Relaxed structures: P42/mnm RuO2(100) on P63/mmc Be(0001)

5 cells of RuO2(100) on 16 of Be(0001), with [010] along [11-20]; the film is strained by +1.2% and +0.8% in the plane and −1.6% along its normal. The learned potential PET-MAD placed the film on the substrate, for up to three pairs of terminations. DFT then relaxed up to 6 Å on each side of the interface, with the rest of the substrate held and the rest of the film rigid, and the same atoms of each slab alone.

The interface (96 Be, 60 O and 30 Ru atoms), relaxed in r2SCAN+rVV10:
186
Lattice="4.5228 0 0 0 15.6675 0 0 0 38.4" pbc="T T F"
Be 2.261 1.306 7.611
Be 4.522 1.306 7.611
Be 1.13 3.265 7.611
Be 3.391 3.265 7.611
Be 2.261 5.223 7.611
Be 4.522 5.223 7.611
Be 1.13 7.182 7.611
Be 3.391 7.182 7.611
Be 2.261 9.14 7.611
Be 4.522 9.14 7.611
Be 1.13 11.099 7.611
Be 3.391 11.099 7.611
Be 2.261 13.057 7.611
Be 4.522 13.057 7.611
Be 1.13 15.015 7.611
Be 3.391 15.015 7.611
Be 1.131 0.656 9.441
Be 3.392 0.656 9.441
Be 0 2.614 9.441
Be 2.261 2.614 9.441
Be 1.131 4.573 9.441
Be 3.392 4.573 9.441
Be 0 6.531 9.441
Be 2.261 6.531 9.441
Be 1.131 8.49 9.441
Be 3.392 8.49 9.441
Be 0 10.448 9.441
Be 2.261 10.448 9.441
Be 1.131 12.407 9.441
Be 3.392 12.407 9.441
Be 0 14.365 9.441
Be 2.261 14.365 9.441
Be 0.003 1.307 11.227
Be 2.264 1.307 11.227
Be 1.134 3.266 11.227
Be 3.395 3.266 11.227
Be 0.003 5.224 11.227
Be 2.264 5.224 11.227
Be 1.134 7.183 11.227
Be 3.395 7.183 11.227
Be 0.003 9.141 11.227
Be 2.264 9.141 11.227
Be 1.134 11.099 11.227
Be 3.395 11.099 11.227
Be 0.003 13.058 11.227
Be 2.264 13.058 11.227
Be 1.134 15.016 11.227
Be 3.395 15.016 11.227
Be 1.132 0.637 13.009
Be 3.401 0.623 13.021
Be 0.003 2.596 13.037
Be 2.279 2.587 13.047
Be 1.154 4.559 13.04
Be 2.269 6.535 13.04
Be 0.001 6.551 13.043
Be 1.126 8.525 13.034
Be 2.265 10.466 13.005
Be 4.514 10.46 13.001
Be 1.124 12.408 12.998
Be 3.397 12.4 12.993
Be 0.001 14.348 13.003
Be 2.258 14.361 13.001
Be 3.412 4.559 13.069
Be 3.385 8.5 13.053
Be 2.287 13.039 14.699
Be 2.291 1.204 14.844
Be 1.139 3.156 14.794
Be 1.127 7.325 14.801
Be 2.26 9.21 14.847
Be 4.495 9.236 14.838
Be 3.349 11.121 14.772
Be 1.132 14.899 14.829
Be 3.38 14.948 14.777
Be 4.515 1.215 14.868
Be 3.383 3.284 14.92
Be 0.102 5.274 14.872
Be 1.136 11.151 14.915
Be 4.498 13.015 14.854
Be 2.291 5.252 14.958
Be 3.412 7.237 14.952
Be 1.199 0.564 16.523
Be 1.275 4.191 16.607
Be 1.22 6.33 16.647
Be 1.395 12.701 16.615
Be 3.651 5.037 16.694
Be 4.401 10.976 16.72
Be 0.063 14.346 16.718
Be 3.39 0.645 16.804
Be 0.134 2.419 16.789
Be 0.234 8.29 16.882
Be 1.941 10.315 17.039
O 3.22 11.019 17.732
O 3.476 14.83 17.675
O 3.51 2.008 17.826
O 3.599 8.26 17.917
Be 1.982 2.15 18.146
Be 1.992 14.579 18.061
O 3.54 5.176 18.18
Be 2.077 8.168 18.226
Be 2.017 5.207 18.397
Ru 0.464 12.964 18.645
Ru 0.315 0.493 18.698
Ru 0.259 9.823 18.689
Ru 0.26 3.596 18.78
Ru 0.276 6.74 18.786
Be 2.548 12.023 18.798
O 1.313 11.364 19.537
O 1.351 14.603 19.484
O 1.359 2.017 19.552
O 1.362 8.318 19.58
O 1.23 5.143 19.695
O 3.378 12.836 19.93
O 3.543 0.424 20.237
O 3.505 3.553 20.3
O 3.488 6.702 20.303
O 3.516 9.812 20.308
Ru 2.688 1.97 21.139
Ru 2.657 14.513 21.083
Ru 2.663 5.115 21.183
Ru 2.671 8.257 21.172
Ru 2.65 11.348 21.179
O 1.762 12.954 21.938
O 1.798 0.392 21.953
O 1.782 3.53 21.991
O 1.775 6.688 21.998
O 1.783 9.807 22.018
O 4.053 1.966 22.445
O 4.035 14.493 22.405
O 4.046 5.105 22.463
O 4.041 8.234 22.472
O 4.035 11.372 22.453
Ru 0.372 0.392 23.298
Ru 0.373 3.532 23.319
Ru 0.371 6.671 23.324
Ru 0.366 9.807 23.324
Ru 0.366 12.942 23.303
O 1.216 1.967 24.201
O 1.216 5.1 24.201
O 1.216 8.234 24.201
O 1.216 11.367 24.201
O 1.216 14.501 24.201
O 3.475 0.405 24.62
O 3.475 3.538 24.62
O 3.475 6.672 24.62
O 3.475 9.805 24.62
O 3.475 12.939 24.62
Ru 2.639 1.96 25.512
Ru 2.639 5.094 25.512
Ru 2.639 8.227 25.512
Ru 2.639 11.361 25.512
Ru 2.639 14.494 25.512
O 1.791 0.394 26.385
O 1.791 3.528 26.385
O 1.791 6.661 26.385
O 1.791 9.795 26.385
O 1.791 12.928 26.385
O 4.056 1.963 26.84
O 4.056 5.097 26.84
O 4.056 8.23 26.84
O 4.056 11.364 26.84
O 4.056 14.497 26.84
Ru 0.385 0.396 27.717
Ru 0.385 3.53 27.717
Ru 0.385 6.663 27.717
Ru 0.385 9.797 27.717
Ru 0.385 12.93 27.717
O 1.233 1.962 28.599
O 1.233 5.096 28.599
O 1.233 8.229 28.599
O 1.233 11.363 28.599
O 1.233 14.496 28.599
O 3.533 0.395 29.078
O 3.533 3.528 29.078
O 3.533 6.662 29.078
O 3.533 9.795 29.078
O 3.533 12.929 29.078
Ru 2.563 1.958 29.929
Ru 2.563 5.091 29.929
Ru 2.563 8.225 29.929
Ru 2.563 11.358 29.929
Ru 2.563 14.492 29.929
O 2.007 0.391 30.853
O 2.007 3.525 30.853
O 2.007 6.658 30.853
O 2.007 9.792 30.853
O 2.007 12.925 30.853

The strained slab of P42/mnm RuO2(100) alone (60 O and 30 Ru atoms), relaxed in r2SCAN+rVV10:
90
Lattice="4.5228 0 0 0 15.6675 0 0 0 25.92" pbc="T T F"
O 4.331 1.96 6.512
O 4.331 5.094 6.512
O 4.331 8.227 6.512
O 4.331 11.361 6.512
O 4.331 14.494 6.512
Ru 0.34 0.394 7.458
Ru 0.341 3.527 7.458
Ru 0.34 6.66 7.458
Ru 0.34 9.794 7.458
Ru 0.341 12.928 7.458
O 1.313 1.96 8.303
O 1.313 5.094 8.303
O 1.313 8.227 8.302
O 1.313 11.361 8.302
O 1.313 14.494 8.303
O 3.531 0.394 8.789
O 3.531 3.528 8.789
O 3.531 6.661 8.789
O 3.531 9.795 8.789
O 3.531 12.928 8.789
Ru 2.681 1.961 9.662
Ru 2.681 5.094 9.662
Ru 2.681 8.228 9.662
Ru 2.681 11.361 9.662
Ru 2.681 14.495 9.662
O 1.817 0.394 10.535
O 1.817 3.528 10.535
O 1.817 6.661 10.535
O 1.817 9.795 10.535
O 1.817 12.928 10.536
O 4.078 1.961 10.991
O 4.079 5.095 10.991
O 4.079 8.228 10.991
O 4.078 11.362 10.991
O 4.078 14.495 10.992
Ru 0.404 0.395 11.869
Ru 0.404 3.528 11.869
Ru 0.404 6.662 11.869
Ru 0.404 9.795 11.869
Ru 0.404 12.929 11.869
O 1.252 1.961 12.749
O 1.252 5.094 12.749
O 1.252 8.228 12.749
O 1.252 11.361 12.749
O 1.252 14.495 12.749
O 3.511 0.398 13.168
O 3.511 3.532 13.168
O 3.511 6.665 13.168
O 3.511 9.799 13.168
O 3.511 12.932 13.168
Ru 2.675 1.954 14.06
Ru 2.675 5.087 14.06
Ru 2.675 8.221 14.06
Ru 2.675 11.354 14.06
Ru 2.675 14.488 14.06
O 1.827 0.388 14.933
O 1.827 3.521 14.933
O 1.827 6.655 14.933
O 1.827 9.788 14.933
O 1.827 12.922 14.933
O 4.092 1.957 15.388
O 4.092 5.09 15.388
O 4.092 8.224 15.388
O 4.092 11.358 15.388
O 4.092 14.491 15.388
Ru 0.42 0.39 16.265
Ru 0.42 3.524 16.265
Ru 0.42 6.657 16.265
Ru 0.42 9.791 16.265
Ru 0.42 12.924 16.265
O 1.269 1.956 17.148
O 1.269 5.09 17.148
O 1.269 8.223 17.148
O 1.269 11.357 17.148
O 1.269 14.49 17.148
O 3.569 0.388 17.627
O 3.569 3.522 17.627
O 3.569 6.655 17.627
O 3.569 9.789 17.627
O 3.569 12.922 17.627
Ru 2.598 1.952 18.477
Ru 2.598 5.085 18.477
Ru 2.598 8.219 18.477
Ru 2.598 11.352 18.477
Ru 2.598 14.486 18.477
O 2.042 0.385 19.401
O 2.042 3.519 19.401
O 2.042 6.652 19.401
O 2.042 9.786 19.401
O 2.042 12.919 19.401
